Relaxed crystal structures

Bi2InSe4I (C2/m), relaxed in HSEsol:
{"group": "C2/m", "cell": {"a": 13.121, "b": 4.029, "c": 9.864, "beta": 117.64}, "sites": [["Bi", "4i", 0.2079, 0, 0.7638], ["In", "2a", 0, 0, 0], ["Se", "4i", 0.1693, 0, 0.2899], ["Se", "4i", 0.3824, 0, 0.0628], ["I", "2d", 0, 0.5, 0.5]]}

AgBiSe2 (R-3m), relaxed in HSEsol:
{"group": "R-3m", "cell": {"a": 4.125, "c": 19.477}, "sites": [["Ag", "3a", 0, 0, 0], ["Bi", "3b", 0, 0, 0.5], ["Se", "6c", 0, 0, 0.2539]]}

BiSeI (Pnma), relaxed in HSEsol:
{"group": "Pnma", "cell": {"a": 8.652, "b": 4.182, "c": 10.741}, "sites": [["Bi", "4c", 0.124, 0.25, 0.128], ["Se", "4c", 0.829, 0.25, 0.046], ["I", "4c", 0.5219, 0.25, 0.8209]]}

BiTh3Se4I (Pm), relaxed in HSEsol:
{"group": "Pm", "cell": {"a": 7.984, "b": 4.454, "c": 7.842, "beta": 120.11}, "sites": [["Th", "1b", 0, 0.5, 0], ["Th", "1a", 0.3451, 0, 0.6437], ["Th", "1a", 0.6301, 0, 0.2989], ["Se", "1a", 0.2367, 0, -0.0306], ["Se", "1a", -0.0091, 0, 0.2475], ["Se", "1a", 0.742, 0, 0.7213], ["Bi", "1b", 0.5809, 0.5, -0.0206], ["I", "1b", -0.0141, 0.5, 0.5765], ["Se", "1b", 0.3933, 0.5, 0.3874]]}

BiTh3Se4Br (Pm), relaxed in HSEsol:
{"group": "Pm", "cell": {"a": 7.97, "b": 4.43, "c": 7.733, "beta": 120.25}, "sites": [["Th", "1b", 0, 0.5, 0], ["Th", "1a", 0.3432, 0, 0.6493], ["Th", "1a", 0.6386, 0, 0.3118], ["Se", "1a", 0.2368, 0, -0.0288], ["Se", "1a", -0.0085, 0, 0.2576], ["Se", "1a", 0.7425, 0, 0.7309], ["Bi", "1b", 0.5819, 0.5, -0.0142], ["Br", "1b", -0.0321, 0.5, 0.5743], ["Se", "1b", 0.393, 0.5, 0.3928]]}

BiTh3Se4Cl (Amm2), relaxed in HSEsol:
{"group": "Amm2", "cell": {"a": 4.326, "b": 13.517, "c": 7.784}, "sites": [["Th", "2b", 0.5, 0, 0], ["Th", "4d", 0, 0.3269, -0.0005], ["Cl", "2a", 0, 0, 0.2434], ["Se", "4d", 0, 0.128, 0.87], ["Bi", "2b", 0.5, 0, 0.5809], ["Se", "4e", 0.5, 0.3018, 0.7045]]}

BiTh3Se4Cl (Pm), relaxed in HSEsol:
{"group": "Pm", "cell": {"a": 7.839, "b": 4.352, "c": 7.761, "beta": 120.46}, "sites": [["Th", "1b", 0, 0.5, 0], ["Th", "1a", 0.3209, 0, 0.6707], ["Th", "1a", 0.654, 0, 0.3504], ["Se", "1a", 0.2466, 0, 0.0071], ["Cl", "1a", -0.0046, 0, 0.2647], ["Se", "1a", 0.7339, 0, 0.7543], ["Bi", "1b", 0.5904, 0.5, 0.0135], ["Se", "1b", -0.0152, 0.5, 0.5929], ["Se", "1b", 0.3829, 0.5, 0.4134]]}

AgBiSe2 (P-3m1), relaxed in HSEsol:
{"group": "P-3m1", "cell": {"a": 4.083, "c": 6.724}, "sites": [["Bi", "1a", 0, 0, 0], ["Ag", "1b", 0, 0, 0.5], ["Se", "2d", "1/3", "2/3", 0.2612]]}

LiBiSe2 (P-3m1), relaxed in HSEsol:
{"group": "P-3m1", "cell": {"a": 4.029, "c": 6.686}, "sites": [["Bi", "1a", 0, 0, 0], ["Li", "1b", 0, 0, 0.5], ["Se", "2d", "1/3", "2/3", 0.2646]]}

BiTh3Se4Br (Pm), relaxed in HSEsol:
{"group": "Pm", "cell": {"a": 7.879, "b": 4.369, "c": 7.864, "beta": 120.38}, "sites": [["Th", "1b", 0, 0.5, 0], ["Th", "1a", 0.3283, 0, 0.6897], ["Th", "1a", 0.6493, 0, 0.3614], ["Se", "1a", 0.2481, 0, 0.0165], ["Br", "1a", -0.0055, 0, 0.2747], ["Se", "1a", 0.7338, 0, 0.7623], ["Bi", "1b", 0.5934, 0.5, 0.0242], ["Se", "1b", -0.0144, 0.5, 0.6037], ["Se", "1b", 0.3856, 0.5, 0.4198]]}

BiTh3Se4Cl (Pm), relaxed in HSEsol:
{"group": "Pm", "cell": {"a": 8.189, "b": 4.402, "c": 7.661, "beta": 121.3}, "sites": [["Th", "1b", 0, 0.5, 0], ["Th", "1a", 0.3581, 0, 0.6515], ["Th", "1a", 0.6401, 0, 0.317], ["Se", "1a", 0.2293, 0, -0.0465], ["Se", "1a", -0.0039, 0, 0.2721], ["Se", "1a", 0.7468, 0, 0.742], ["Bi", "1b", 0.5867, 0.5, -0.0109], ["Cl", "1b", -0.0972, 0.5, 0.5459], ["Se", "1b", 0.3926, 0.5, 0.3878]]}

TlBiSe2 (R-3m), relaxed in HSEsol:
{"group": "R-3m", "cell": {"a": 4.226, "c": 22.473}, "sites": [["Tl", "3a", 0, 0, 0], ["Bi", "3b", 0, 0, 0.5], ["Se", "6c", 0, 0, 0.239]]}
